Relaxed point defects in Zr2FeNiSb2 (R3m)

Each is one defect in a periodic cell, named by the atoms that it adds and removes. Nearby atoms may have rearranged, and its site needn't be the most stable one. Unless it was free, the lattice is the bulk crystal's, which may come from another functional.

Sb in place of one Fe atom (Fe7Ni8Sb17Zr16, charge -5), loosely relaxed in r2SCAN:
48
Lattice="2.1602 -6.2361 6.9974 -6.4807 1.2472 6.9974 -2.1602 -8.7305 -6.9974" pbc="T T T"
Zr -2.144 -6.089 -3.742
Sb -2.31 -8.792 -3.47
Ni -4.335 -10.065 -0.927
Ni -2.143 -6.113 -0.924
Sb -2.127 -8.662 -0.777
Zr -2.178 -3.742 -0.068
Zr -2.101 -11.343 0.01
Zr -4.562 -7.545 0.06
Zr -8.48 -7.559 0.329
Sb -2.198 -13.789 1.617
Sb -6.403 -6.062 1.648
Sb -0.038 -2.674 1.601
Sb -4.396 -2.516 1.599
Sb -4.236 -10.05 1.719
Sb 0.036 -9.898 1.684
Sb -2.159 -6.229 1.694
Fe -2.103 -11.21 2.51
Fe -4.212 -7.483 2.539
Fe 0.048 -7.44 2.512
Fe -2.211 -3.787 2.492
Fe -6.464 -3.64 2.497
Zr -6.462 -8.738 2.915
Zr -4.289 -12.484 3.383
Zr -2.128 -8.71 3.377
Zr -4.279 -4.975 3.369
Zr 0.016 -5.019 3.362
Zr -2.471 -1.415 3.36
Sb -6.503 -11.187 5.078
Sb -2.147 -11.243 5.12
Sb -4.38 -7.502 5.064
Sb -2.128 -3.767 5.127
Sb -6.476 -3.734 5.093
Sb 0.052 -7.462 5.151
Sb -4.414 0.039 5.156
Ni -4.346 -12.362 5.951
Ni -2.173 -8.734 6.007
Ni -0.007 -5.016 5.995
Ni -4.264 -4.943 6.022
Ni -6.514 -1.314 5.979
Ni -6.396 -8.729 6.068
Zr -4.346 -9.964 6.894
Zr -2.17 -6.242 6.897
Zr -4.288 -2.414 6.928
Zr -6.321 -6.107 7.024
Sb -4.255 -4.942 8.714
Fe -2.189 -6.244 9.448
Fe -4.239 -2.542 9.493
Zr -4.303 -7.466 10.365

Sb in place of one Fe atom (Fe7Ni8Sb17Zr16, charge +2, atomic moments summing to 3.2 μB), loosely relaxed in r2SCAN:
48
Lattice="2.1602 -6.2361 6.9974 -6.4807 1.2472 6.9974 -2.1602 -8.7305 -6.9974" pbc="T T T"
Sb -2.171 -8.688 -5.027
Zr -2.157 -6.252 -3.566
Sb -2.138 -8.706 -1.642
Ni -4.304 -10 -0.87
Ni -2.151 -6.204 -0.855
Zr -2.139 -11.176 0.02
Zr -4.288 -7.494 0.013
Zr -2.193 -3.766 -0.007
Sb -2.467 -13.546 1.681
Sb -6.192 -6.051 1.693
Sb 0.008 -2.835 1.665
Sb -4.349 -9.978 1.77
Sb 0.012 -9.985 1.779
Sb -2.159 -6.237 1.776
Sb -4.308 -2.486 1.764
Fe -2.157 -11.211 2.56
Fe -4.318 -7.485 2.559
Fe 0.006 -7.495 2.56
Fe -6.466 -3.722 2.561
Fe -2.158 -3.739 2.568
Zr -6.533 -8.655 3.408
Zr -2.194 -8.747 3.385
Zr -2.079 -1.267 3.395
Zr -4.387 -12.447 3.507
Zr 0.009 -5.07 3.479
Zr -4.255 -4.949 3.488
Sb -6.521 -11.079 5.146
Sb -0.101 -7.577 5.138
Sb -4.199 -0.073 5.107
Sb -2.153 -11.223 5.168
Sb -4.341 -7.474 5.162
Sb -6.484 -3.773 5.171
Sb -2.13 -3.726 5.177
Ni -4.267 -12.435 6.112
Ni -6.443 -8.697 6.14
Ni -2.184 -8.746 6.1
Ni -4.297 -4.986 6.118
Ni -0.042 -4.966 6.095
Ni -6.476 -1.316 6.067
Zr -4.315 -9.929 6.991
Zr -2.187 -6.266 6.965
Zr -4.286 -2.52 6.96
Zr -6.461 -6.222 7.055
Sb -4.312 -4.997 8.758
Fe -2.155 -6.247 9.548
Fe -4.309 -2.493 9.568
Zr -4.32 -7.479 10.426
Zr -4.299 -5 13.301

Sb in place of one Fe atom (Fe7Ni8Sb17Zr16, charge +4, atomic moments summing to 1.1 μB), loosely relaxed in r2SCAN:
48
Lattice="2.1602 -6.2361 6.9974 -6.4807 1.2472 6.9974 -2.1602 -8.7305 -6.9974" pbc="T T T"
Sb -2.241 -8.783 -4.841
Zr -2.134 -6.226 -3.526
Sb -2.134 -8.712 -1.592
Ni -4.318 -9.998 -0.867
Ni -2.148 -6.21 -0.851
Zr -2.137 -11.183 0.027
Zr -4.296 -7.484 0.034
Zr -2.211 -3.786 -0.021
Sb -0.01 -2.836 1.648
Sb -2.443 -13.583 1.669
Sb -6.196 -6.049 1.699
Sb -4.329 -2.508 1.745
Sb -4.336 -9.985 1.766
Sb 0.017 -9.993 1.78
Sb -2.143 -6.252 1.782
Fe -2.148 -11.276 2.558
Fe -4.301 -7.511 2.57
Fe 0.018 -7.5 2.572
Fe -6.471 -3.709 2.579
Fe -2.131 -3.735 2.567
Zr -2.172 -8.774 3.396
Zr -6.454 -8.678 3.447
Zr -2.247 -1.353 3.447
Zr -4.388 -12.451 3.488
Zr 0.01 -5.07 3.481
Zr -4.242 -4.961 3.476
Sb -6.528 -11.12 5.144
Sb -0.083 -7.577 5.14
Sb -4.247 -0.044 5.143
Sb -2.168 -11.247 5.164
Sb -4.323 -7.476 5.169
Sb -6.463 -3.765 5.189
Sb -2.129 -3.759 5.194
Ni -4.299 -12.468 6.099
Ni -2.172 -8.756 6.096
Ni -6.431 -8.727 6.139
Ni -4.285 -4.992 6.131
Ni -0.031 -4.979 6.101
Ni -6.47 -1.297 6.083
Zr -4.31 -9.951 6.973
Zr -2.192 -6.291 6.979
Zr -4.267 -2.518 6.97
Zr -6.449 -6.232 7.058
Sb -4.309 -4.99 8.765
Fe -2.131 -6.244 9.553
Fe -4.33 -2.454 9.558
Zr -4.311 -7.47 10.426
Zr -4.325 -4.993 13.436

Sb in place of one Fe atom (Fe7Ni8Sb17Zr16, charge -2, atomic moments summing to 1.1 μB), loosely relaxed in r2SCAN:
48
Lattice="2.1602 -6.2361 6.9974 -6.4807 1.2472 6.9974 -2.1602 -8.7305 -6.9974" pbc="T T T"
Sb -2.215 -8.655 -5.336
Zr -2.174 -6.409 -3.629
Sb -2.165 -8.695 -1.684
Ni -4.296 -9.987 -0.84
Ni -2.142 -6.222 -0.85
Zr -4.308 -7.473 0.025
Zr -2.171 -3.757 0.012
Zr -2.167 -11.131 0.053
Zr 0.017 -7.485 0.072
Sb -2.508 -13.519 1.742
Sb 0.028 -2.837 1.713
Sb -4.388 -9.964 1.826
Sb 0.005 -10.01 1.813
Sb -2.156 -6.243 1.783
Sb -6.18 -6.057 1.759
Sb -4.288 -2.48 1.801
Fe -2.191 -11.175 2.587
Fe -4.272 -7.486 2.576
Fe 0.006 -7.498 2.564
Fe -2.167 -3.763 2.58
Fe -6.449 -3.702 2.565
Zr -6.714 -8.571 3.342
Zr -1.933 -1.201 3.32
Zr -2.192 -8.742 3.403
Zr -0.001 -5.085 3.517
Zr -4.226 -4.948 3.505
Zr -4.406 -12.425 3.589
Sb -6.592 -10.995 5.133
Sb -4.15 -0.193 5.06
Sb -2.101 -11.216 5.175
Sb -0.071 -7.578 5.16
Sb -4.361 -7.499 5.165
Sb -6.507 -3.81 5.159
Sb -2.135 -3.687 5.174
Ni -2.171 -8.746 6.124
Ni -4.3 -5.004 6.129
Ni -0.102 -4.889 6.128
Ni -6.449 -1.403 6.074
Ni -4.191 -12.369 6.164
Ni -6.453 -8.669 6.162
Zr -4.298 -9.944 7.028
Zr -2.174 -6.262 6.98
Zr -4.289 -2.554 7.007
Sb -4.303 -5.013 8.779
Fe -2.194 -6.252 9.539
Fe -4.303 -2.568 9.578
Zr -4.323 -7.516 10.431
Zr -4.216 -4.973 12.983

Sb in place of one Fe atom (Fe7Ni8Sb17Zr16, charge -4, atomic moments summing to 2.8 μB), loosely relaxed in r2SCAN:
48
Lattice="2.1602 -6.2361 6.9974 -6.4807 1.2472 6.9974 -2.1602 -8.7305 -6.9974" pbc="T T T"
Sb -2.16 -8.668 -5.932
Zr -2.174 -6.592 -3.763
Sb -2.135 -8.704 -1.685
Ni -4.263 -9.988 -0.806
Ni -2.115 -6.263 -0.826
Zr -4.265 -7.477 0.043
Zr -2.164 -11.151 0.09
Zr 0.039 -7.48 0.126
Zr -2.163 -3.797 0.066
Sb 0.025 -2.801 1.741
Sb -2.482 -13.565 1.762
Sb -4.401 -9.933 1.843
Sb -2.16 -6.261 1.825
Sb -6.187 -6.077 1.756
Sb 0.007 -10.03 1.864
Sb -4.266 -2.467 1.856
Fe -2.186 -11.162 2.589
Fe -4.264 -7.485 2.606
Fe -2.175 -3.769 2.605
Fe -6.43 -3.713 2.595
Fe 0.019 -7.477 2.687
Zr -1.831 -1.062 3.225
Zr -6.807 -8.53 3.253
Zr -2.189 -8.749 3.451
Zr -4.24 -4.957 3.535
Zr -4.296 -12.321 3.587
Zr -0.122 -5.025 3.575
Sb -2.038 -11.241 5.187
Sb -6.547 -10.941 5.206
Sb -4.38 -7.512 5.184
Sb -6.536 -3.849 5.186
Sb -2.18 -3.637 5.217
Sb -4.081 -0.143 5.183
Sb -0.157 -7.598 5.291
Ni -6.454 -1.435 6.116
Ni -4.147 -12.376 6.152
Ni -2.201 -8.758 6.177
Ni -6.456 -8.639 6.198
Ni -4.326 -5.007 6.173
Ni -0.154 -4.916 6.161
Zr -4.291 -9.937 7.05
Zr -2.247 -6.242 7.062
Zr -4.305 -2.566 7.057
Sb -4.316 -4.99 8.872
Fe -2.232 -6.228 9.658
Fe -4.301 -2.572 9.673
Zr -4.301 -7.585 10.497
Zr -4.298 -4.982 11.973

Sb in place of one Ni atom (Fe8Ni7Sb17Zr16, charge +1, atomic moments summing to 1.9 μB), loosely relaxed in r2SCAN:
48
Lattice="2.1602 -6.2361 6.9974 -6.4807 1.2472 6.9974 -2.1602 -8.7305 -6.9974" pbc="T T T"
Fe -2.136 -8.736 -4.48
Zr -2.091 -6.27 -3.634
Sb -2.149 -8.734 -1.836
Ni -4.298 -9.987 -0.913
Ni -2.124 -6.259 -0.897
Zr -2.151 -11.222 -0.006
Zr -8.585 -7.453 -0.008
Zr -4.297 -7.545 0.001
Zr -0.027 -7.459 0.021
Zr -2.056 -3.762 -0.004
Sb -2.139 -13.718 1.732
Sb 0.011 -2.488 1.711
Sb -4.314 -10.003 1.761
Sb -0.032 -9.947 1.795
Sb -6.44 -6.307 1.767
Sb -2.17 -6.235 1.751
Sb -4.319 -2.477 2.023
Fe -2.148 -11.233 2.535
Fe -4.298 -7.504 2.536
Fe -0.002 -7.469 2.501
Fe -2.155 -3.719 2.507
Fe -6.464 -3.747 2.554
Zr -4.357 -12.516 3.375
Zr -6.523 -8.782 3.391
Zr -2.168 -8.713 3.417
Zr -4.31 -4.995 3.399
Zr -0.002 -4.964 3.361
Zr -2.09 -1.212 3.393
Sb -2.135 -11.564 5.05
Sb -6.522 -11.247 5.11
Sb -4.597 -7.335 5.075
Sb 0.183 -7.341 5.146
Sb -2.147 -3.721 5.14
Sb -4.298 -0.026 5.147
Sb -6.471 -3.736 5.155
Ni -4.306 -12.545 6.077
Ni -6.531 -8.733 6.096
Ni -4.316 -4.945 6.09
Ni 0.031 -4.914 6.086
Ni -6.401 -1.245 6.089
Sb -2.384 -8.875 6.237
Zr -2.131 -6.138 6.986
Zr -4.292 -2.496 6.989
Zr -4.633 -10.178 7.095
Sb -4.334 -4.991 8.718
Fe -2.142 -6.241 9.5
Fe -4.317 -2.507 9.514
Zr -4.351 -7.44 10.404

Sb in place of one Ni atom (Fe8Ni7Sb17Zr16, charge -1), loosely relaxed in r2SCAN:
48
Lattice="2.1602 -6.2361 6.9974 -6.4807 1.2472 6.9974 -2.1602 -8.7305 -6.9974" pbc="T T T"
Fe -2.143 -8.73 -4.489
Zr -2.119 -6.276 -3.65
Sb -2.15 -8.748 -1.849
Ni -4.313 -9.985 -0.929
Ni -2.1 -6.296 -0.909
Zr -2.163 -11.221 -0.008
Zr -4.285 -7.55 -0.021
Zr -0.035 -7.457 0
Zr -2.061 -3.809 -0.01
Sb -2.141 -13.704 1.733
Sb -6.44 -6.278 1.73
Sb -0.001 -2.485 1.699
Sb -4.32 -9.995 1.753
Sb -0.033 -9.958 1.767
Sb -2.167 -6.25 1.76
Sb -4.314 -2.482 2.013
Fe -2.154 -11.227 2.472
Fe -4.296 -7.506 2.472
Fe -0.004 -7.477 2.493
Fe -6.461 -3.743 2.523
Fe -2.155 -3.724 2.514
Zr -4.338 -12.503 3.372
Zr -6.522 -8.753 3.366
Zr -2.183 -8.739 3.424
Zr -4.338 -5.016 3.385
Zr -0.005 -4.951 3.364
Zr -2.099 -1.205 3.392
Sb -2.119 -11.543 5.066
Sb -6.51 -11.219 5.11
Sb -4.632 -7.325 5.075
Sb 0.236 -7.322 5.122
Sb -6.481 -3.735 5.129
Sb -2.169 -3.707 5.123
Sb -4.309 -0.018 5.145
Ni -4.318 -12.534 6.066
Ni -6.552 -8.75 6.089
Ni -4.343 -4.903 6.085
Ni 0.024 -4.908 6.08
Ni -6.407 -1.251 6.085
Sb -2.263 -8.721 6.255
Zr -6.42 -13.668 6.976
Zr -4.545 -10.109 7.03
Zr -2.165 -6.042 7.004
Zr -4.3 -2.489 6.984
Sb -4.349 -4.97 8.727
Fe -2.147 -6.227 9.517
Fe -4.325 -2.497 9.51
Zr -4.35 -7.441 10.382

Sb in place of one Ni atom (Fe8Ni7Sb17Zr16, charge -3, atomic moments summing to 2.1 μB), loosely relaxed in r2SCAN:
48
Lattice="2.1602 -6.2361 6.9974 -6.4807 1.2472 6.9974 -2.1602 -8.7305 -6.9974" pbc="T T T"
Fe -2.132 -8.729 -4.498
Zr -2.11 -6.277 -3.694
Sb -2.147 -8.72 -1.855
Ni -4.303 -9.977 -0.916
Ni -2.122 -6.272 -0.926
Zr -2.159 -11.211 -0.027
Zr -4.292 -7.522 -0.02
Zr -0.015 -7.434 -0.011
Zr -1.966 -3.828 0.051
Sb -2.192 -13.736 1.676
Sb -6.428 -6.285 1.727
Sb 0.034 -2.463 1.736
Sb -4.279 -9.976 1.763
Sb -0.111 -9.902 1.811
Sb -2.166 -6.265 1.778
Sb -4.306 -2.435 2.094
Fe -2.162 -11.272 2.432
Fe -4.31 -7.492 2.478
Fe 0.008 -7.45 2.506
Fe -6.491 -3.73 2.563
Fe -2.111 -3.715 2.566
Zr -4.363 -12.509 3.348
Zr -6.479 -8.729 3.397
Zr -4.33 -5 3.404
Zr 0.004 -4.965 3.359
Zr -2.084 -1.194 3.416
Zr -2.205 -8.662 3.617
Sb -2.124 -11.616 4.939
Sb -6.527 -11.218 5.098
Sb -4.511 -7.348 5.132
Sb -6.464 -3.725 5.144
Sb -4.308 -0.005 5.14
Sb 0.147 -7.349 5.154
Sb -2.159 -3.752 5.168
Ni -4.321 -12.519 6.051
Ni -6.571 -8.704 6.077
Ni -4.334 -4.888 6.091
Ni 0.031 -4.928 6.068
Ni -6.392 -1.207 6.092
Sb -2.281 -9.164 6.395
Zr -2.184 -6.365 6.898
Zr -6.434 -13.672 6.979
Zr -4.291 -2.465 6.998
Zr -4.671 -10.121 7.111
Sb -4.315 -4.989 8.692
Fe -2.159 -6.214 9.547
Fe -4.304 -2.484 9.502
Zr -4.379 -7.427 10.405

Sb in place of one Ni atom (Fe8Ni7Sb17Zr16, charge -5), loosely relaxed in r2SCAN:
48
Lattice="2.1602 -6.2361 6.9974 -6.4807 1.2472 6.9974 -2.1602 -8.7305 -6.9974" pbc="T T T"
Fe -2.149 -8.726 -4.499
Zr -2.146 -6.261 -3.672
Sb -2.154 -8.718 -1.859
Ni -4.304 -9.97 -0.92
Ni -2.115 -6.295 -0.94
Zr -2.168 -11.21 -0.022
Zr -4.308 -7.493 -0.026
Zr -1.968 -3.853 0.043
Sb -2.189 -13.729 1.687
Sb -6.471 -6.247 1.701
Sb 0.027 -2.482 1.737
Sb -4.271 -9.961 1.762
Sb -0.103 -9.92 1.785
Sb -2.153 -6.309 1.772
Sb -4.308 -2.482 2.17
Fe -2.165 -11.285 2.425
Fe -4.353 -7.479 2.423
Fe 0.032 -7.455 2.478
Fe -6.483 -3.742 2.557
Fe -2.101 -3.733 2.58
Zr -4.348 -12.515 3.356
Zr -6.48 -8.715 3.369
Zr -4.323 -5.077 3.406
Zr 0.006 -4.984 3.361
Zr -2.087 -1.195 3.408
Zr -2.211 -8.691 3.705
Sb -2.167 -11.531 4.989
Sb -6.523 -11.214 5.099
Sb -4.497 -7.431 5.127
Sb 0.138 -7.349 5.137
Sb -6.453 -3.748 5.126
Sb -2.165 -3.729 5.146
Sb -4.316 -0.006 5.15
Ni -4.365 -12.535 6.05
Ni -6.6 -8.714 6.066
Ni -4.337 -4.897 6.09
Ni 0.033 -4.905 6.062
Ni -6.379 -1.236 6.101
Sb -2.177 -8.972 6.48
Zr -2.167 -6.265 6.902
Zr -6.47 -13.699 6.972
Zr -4.573 -10.058 7.021
Zr -6.475 -6.213 6.967
Zr -4.28 -2.475 7.007
Sb -4.313 -4.997 8.699
Fe -4.306 -2.494 9.495
Fe -2.158 -6.235 9.575
Zr -4.402 -7.436 10.405

Sb in place of one Ni atom (Fe8Ni7Sb17Zr16, charge +2, atomic moments summing to 1.1 μB), loosely relaxed in r2SCAN:
48
Lattice="2.1602 -6.2361 6.9974 -6.4807 1.2472 6.9974 -2.1602 -8.7305 -6.9974" pbc="T T T"
Fe -2.131 -8.733 -4.479
Zr -2.081 -6.263 -3.628
Sb -2.149 -8.729 -1.832
Ni -4.288 -9.987 -0.908
Ni -2.131 -6.241 -0.891
Zr -2.146 -11.216 0.007
Zr -4.293 -7.551 0.022
Zr -8.583 -7.453 -0.004
Zr -0.027 -7.453 0.025
Zr -2.073 -3.703 -0.024
Sb -2.135 -13.715 1.732
Sb -2.175 -6.213 1.74
Sb 0.024 -2.481 1.709
Sb -4.31 -10.001 1.773
Sb -0.037 -9.937 1.809
Sb -6.43 -6.324 1.786
Sb -4.331 -2.48 2.008
Fe 0.005 -7.453 2.499
Fe -2.155 -3.7 2.479
Fe -2.147 -11.234 2.563
Fe -4.296 -7.494 2.567
Fe -6.468 -3.749 2.567
Zr -4.358 -12.518 3.375
Zr -6.517 -8.79 3.41
Zr -2.159 -8.696 3.386
Zr -4.295 -4.978 3.396
Zr 0 -4.961 3.351
Zr -2.086 -1.212 3.384
Sb -2.123 -11.583 5.059
Sb -6.531 -11.258 5.104
Sb -4.593 -7.311 5.091
Sb 0.171 -7.349 5.143
Sb -2.139 -3.721 5.139
Sb -4.286 -0.03 5.141
Sb -6.468 -3.729 5.167
Ni -4.29 -12.556 6.079
Ni -6.529 -8.721 6.1
Ni -4.298 -4.949 6.086
Ni 0.027 -4.915 6.088
Ni -6.395 -1.237 6.086
Sb -2.51 -8.959 6.171
Zr -2.097 -6.186 6.968
Zr -4.284 -2.491 6.988
Zr -4.701 -10.227 7.132
Sb -4.318 -4.993 8.702
Fe -2.136 -6.249 9.472
Fe -4.312 -2.507 9.514
Zr -4.344 -7.436 10.406

Sb in place of one Ni atom (Fe8Ni7Sb17Zr16, charge +4, atomic moments summing to 0.9 μB), loosely relaxed in r2SCAN:
48
Lattice="2.1602 -6.2361 6.9974 -6.4807 1.2472 6.9974 -2.1602 -8.7305 -6.9974" pbc="T T T"
Fe -2.131 -8.726 -4.474
Zr -2.086 -6.254 -3.629
Sb -2.157 -8.725 -1.827
Ni -4.299 -9.984 -0.902
Ni -2.164 -6.233 -0.902
Zr -2.154 -11.224 0.009
Zr -8.596 -7.46 0.007
Zr -4.313 -7.537 0.034
Zr -0.032 -7.464 0.016
Zr -2.016 -3.768 0.024
Sb -4.338 -10.019 1.746
Sb -2.183 -6.227 1.747
Sb 0.019 -2.47 1.72
Sb -2.129 -13.707 1.752
Sb -0.013 -9.966 1.778
Sb -6.441 -6.306 1.774
Sb -4.316 -2.48 2.028
Fe -0.01 -7.47 2.547
Fe -6.454 -3.751 2.542
Fe -2.159 -3.718 2.494
Fe -2.151 -11.228 2.572
Fe -4.305 -7.511 2.582
Zr -2.174 -8.734 3.309
Zr -4.381 -12.507 3.366
Zr -6.521 -8.8 3.392
Zr -4.292 -5 3.396
Zr -0.021 -4.927 3.362
Zr -2.091 -1.207 3.401
Sb -2.168 -11.53 5.041
Sb -6.521 -11.251 5.124
Sb -4.572 -7.383 5.076
Sb 0.2 -7.326 5.089
Sb -2.154 -3.713 5.145
Sb -4.3 -0.022 5.15
Sb -6.469 -3.756 5.155
Ni -4.293 -12.525 6.08
Ni -6.508 -8.725 6.097
Ni -4.314 -5.009 6.08
Ni 0.013 -4.936 6.096
Ni -6.43 -1.246 6.085
Sb -2.334 -8.854 6.159
Zr -2.12 -6.107 7.025
Zr -4.31 -2.507 6.979
Zr -4.588 -10.163 7.095
Sb -4.343 -4.994 8.715
Fe -2.148 -6.241 9.49
Fe -4.329 -2.513 9.508
Zr -4.331 -7.473 10.403

Sb in place of one Ni atom (Fe8Ni7Sb17Zr16, charge -2, atomic moments summing to 1.1 μB), loosely relaxed in r2SCAN:
48
Lattice="2.1602 -6.2361 6.9974 -6.4807 1.2472 6.9974 -2.1602 -8.7305 -6.9974" pbc="T T T"
Fe -2.131 -8.732 -4.482
Zr -2.113 -6.278 -3.676
Sb -2.138 -8.725 -1.843
Ni -4.304 -9.978 -0.916
Ni -2.111 -6.273 -0.905
Zr -2.152 -11.21 -0.018
Zr -4.287 -7.531 -0.013
Zr -0.016 -7.443 -0.004
Zr -2.016 -3.811 0.048
Sb -2.179 -13.724 1.698
Sb 0.026 -2.469 1.729
Sb -4.288 -9.985 1.763
Sb -0.08 -9.916 1.802
Sb -6.43 -6.301 1.75
Sb -2.167 -6.271 1.772
Sb -4.311 -2.434 2.076
Fe -2.155 -11.255 2.446
Fe -4.298 -7.499 2.494
Fe 0.014 -7.451 2.492
Fe -2.123 -3.725 2.546
Fe -6.482 -3.741 2.552
Zr -4.358 -12.501 3.359
Zr -6.486 -8.747 3.4
Zr -4.33 -4.991 3.388
Zr 0.002 -4.961 3.356
Zr -2.081 -1.204 3.412
Zr -2.195 -8.7 3.558
Sb -2.125 -11.618 4.973
Sb -6.528 -11.23 5.098
Sb -4.521 -7.325 5.109
Sb 0.147 -7.339 5.141
Sb -6.471 -3.726 5.145
Sb -4.307 -0.008 5.143
Sb -2.155 -3.743 5.16
Ni -4.321 -12.53 6.065
Ni -6.538 -8.714 6.082
Ni -4.33 -4.89 6.09
Ni 0.026 -4.922 6.07
Ni -6.41 -1.215 6.089
Sb -2.312 -9.087 6.354
Zr -2.16 -6.295 6.932
Zr -6.44 -13.675 6.981
Zr -4.295 -2.464 6.992
Zr -4.675 -10.172 7.105
Sb -4.319 -4.981 8.696
Fe -2.156 -6.208 9.534
Fe -4.312 -2.485 9.503
Zr -4.375 -7.423 10.408

Sb in place of one Ni atom (Fe8Ni7Sb17Zr16, charge -4, atomic moments summing to 1.1 μB), loosely relaxed in r2SCAN:
48
Lattice="2.1602 -6.2361 6.9974 -6.4807 1.2472 6.9974 -2.1602 -8.7305 -6.9974" pbc="T T T"
Fe -2.134 -8.715 -4.503
Zr -2.112 -6.272 -3.712
Sb -2.16 -8.707 -1.864
Ni -4.312 -9.97 -0.916
Ni -2.135 -6.276 -0.948
Zr -2.176 -11.205 -0.033
Zr -4.295 -7.503 -0.017
Zr -0.017 -7.423 -0.022
Zr -1.89 -3.84 0.102
Sb -2.218 -13.739 1.662
Sb -6.432 -6.249 1.705
Sb -4.278 -9.962 1.76
Sb -0.135 -9.892 1.808
Sb -2.161 -6.284 1.78
Sb 0.051 -2.444 1.761
Sb -4.314 -2.432 2.098
Fe -2.177 -11.284 2.426
Fe -4.32 -7.479 2.467
Fe 0.014 -7.447 2.51
Fe -6.488 -3.715 2.566
Fe -2.101 -3.716 2.585
Zr -4.381 -12.503 3.34
Zr -6.463 -8.703 3.397
Zr -4.32 -5.023 3.416
Zr 0.014 -4.97 3.352
Zr -2.092 -1.194 3.415
Zr -2.235 -8.658 3.669
Sb -2.135 -11.629 4.904
Sb -6.524 -11.202 5.101
Sb -6.456 -3.735 5.134
Sb -4.308 0.006 5.145
Sb -4.502 -7.413 5.17
Sb 0.14 -7.339 5.161
Sb -2.153 -3.76 5.176
Ni -4.328 -12.5 6.046
Ni -6.617 -8.698 6.074
Ni -4.325 -4.9 6.084
Ni 0.031 -4.914 6.056
Ni -6.38 -1.2 6.097
Sb -2.195 -9.257 6.406
Zr -2.177 -6.456 6.861
Zr -6.443 -13.665 6.979
Zr -4.297 -2.471 7
Zr -4.656 -10.044 7.093
Sb -4.306 -5.005 8.679
Fe -4.305 -2.481 9.496
Fe -2.167 -6.215 9.57
Zr -4.394 -7.428 10.417

Ni in place of one Fe atom (Fe15Ni17Sb32Zr32, charge +2), relaxed in r2SCAN:
96
Lattice="8.641 -4.9889 -6.9974 0 9.9778 -6.9974 8.641 4.9889 6.9974" pbc="T T T"
Ni 8.641 4.99 -11.465
Sb 8.642 4.991 -8.816
Ni 8.641 0 -7.913
Ni 6.483 3.743 -7.929
Ni 10.801 3.743 -7.929
Ni 4.321 7.484 -7.913
Ni 8.641 7.484 -7.927
Ni 12.962 7.484 -7.913
Zr 6.484 -1.241 -7.008
Zr 4.324 2.495 -7.001
Zr 8.641 2.49 -6.998
Zr 2.168 6.235 -7.008
Zr 6.477 6.238 -6.998
Zr 10.805 6.238 -6.998
Sb 8.64 0.009 -5.263
Sb 6.481 3.743 -5.258
Sb 10.799 3.743 -5.258
Sb 4.327 7.481 -5.263
Sb 8.64 7.482 -5.257
Sb 12.954 7.48 -5.263
Fe 6.502 -1.262 -4.479
Fe 10.779 -1.261 -4.479
Fe 4.322 2.497 -4.482
Fe 8.64 2.492 -4.49
Fe 12.958 2.497 -4.482
Fe 6.476 6.239 -4.49
Fe 10.804 6.239 -4.49
Fe 2.157 6.264 -4.479
Fe 15.124 6.262 -4.479
Fe 4.296 9.97 -4.48
Fe 8.64 9.977 -4.482
Fe 12.985 9.968 -4.479
Zr 8.64 -2.455 -3.61
Zr 6.481 1.252 -3.608
Zr 10.797 1.253 -3.608
Zr 4.326 4.986 -3.608
Zr 8.639 4.988 -3.608
Zr 12.954 4.987 -3.608
Zr 2.193 8.711 -3.613
Zr 6.483 8.724 -3.609
Zr 10.796 8.724 -3.607
Zr 15.087 8.709 -3.613
Sb 6.477 -1.245 -1.846
Sb 10.806 -1.245 -1.846
Sb 4.316 2.493 -1.846
Sb 8.642 2.495 -1.846
Sb 12.967 2.493 -1.846
Sb 2.16 6.233 -1.847
Sb 6.481 6.237 -1.846
Sb 10.803 6.238 -1.846
Sb 15.123 6.233 -1.846
Sb 4.324 9.981 -1.847
Sb 8.642 9.983 -1.845
Sb 12.96 9.981 -1.847
Ni 2.139 1.236 -0.908
Ni 6.477 1.244 -0.913
Ni 10.806 1.244 -0.913
Ni 15.144 1.236 -0.908
Ni 4.315 4.988 -0.913
Ni 8.641 4.989 -0.911
Ni 12.968 4.988 -0.913
Ni 6.479 8.736 -0.913
Ni 10.804 8.737 -0.912
Ni 8.641 12.496 -0.909
Zr 4.323 -0.007 -0.01
Zr 8.641 -0.003 -0.004
Zr 12.958 -0.007 -0.01
Zr 2.156 3.748 -0.011
Zr 6.479 3.74 -0.003
Zr 10.802 3.74 -0.003
Zr 4.318 7.484 -0.004
Zr 8.641 7.484 -0.003
Zr 6.472 11.224 -0.011
Sb 6.481 1.246 1.739
Sb 10.8 1.246 1.739
Sb 2.184 1.264 1.723
Sb 15.095 1.263 1.723
Sb 4.318 4.992 1.739
Sb 8.64 4.99 1.742
Sb 12.962 4.992 1.739
Sb 6.478 8.731 1.738
Sb 10.803 8.732 1.74
Sb 8.64 12.443 1.723
Fe 6.472 3.739 2.522
Fe 10.809 3.739 2.522
Fe 8.64 7.494 2.522
Zr 4.32 2.495 3.39
Zr 8.64 2.492 3.382
Zr 12.958 2.495 3.389
Zr 6.478 6.236 3.382
Zr 10.801 6.236 3.382
Zr 8.64 9.975 3.389
Sb 6.477 3.74 5.142
Sb 10.806 3.74 5.143
Sb 8.642 7.488 5.143
Zr 8.64 4.987 6.953
